Orthorhombic BaHgPCl from first principles

BaHgPCl was built from CaHgPI (Pmm2; itself a randomly generated crystal) by replacing I by Cl, then replacing Ca by Ba.

We optimised the atoms and lattice with plane-wave rev-vdW-DF2 in VASP, keeping the symmetry.

Computing times, on virtual CPUs of a shared server
Method | k-points | One run
rev-vdW-DF2 (VASP) | 7×6×6 | 1.8 min on 1 CPU
One run is the wall time to compute the 4-atom cell from scratch, at fixed geometry with those k-points, plus any analysis of its bands, orbitals and charges, which differs between methods.

An atom moved by 1.5 Å as the cell relaxed, so its bonds may not be those that it was built with. The cell's proportions changed by 47% as it relaxed. A machine-learned potential finds that this structure, once disturbed, distorts and gains at least 27 meV per atom. The formation energy's elemental references include orthorhombic P.

The crystal is orthorhombic (Pmm2). Its primitive cell in extended XYZ format, in Å:
4
Lattice="4.7272 0 0 0 5.8366 0 0 0 4.1502" pbc="T T T"
P 0 2.918 1.849
Ba 0 0 3.462
Cl 2.364 0 1.244
Hg 2.364 2.918 2.726

Ba has 4 Cl at 3.05 to 3.24 and 2 P at 3.33 Å.

Property | rev-vdW-DF2
Formation energy (eV/atom) | −1.067
Volume per atom (Å³) | 28.63
Highest TO phonon at Γ (cm⁻¹) | 301

It has no band gap in rev-vdW-DF2.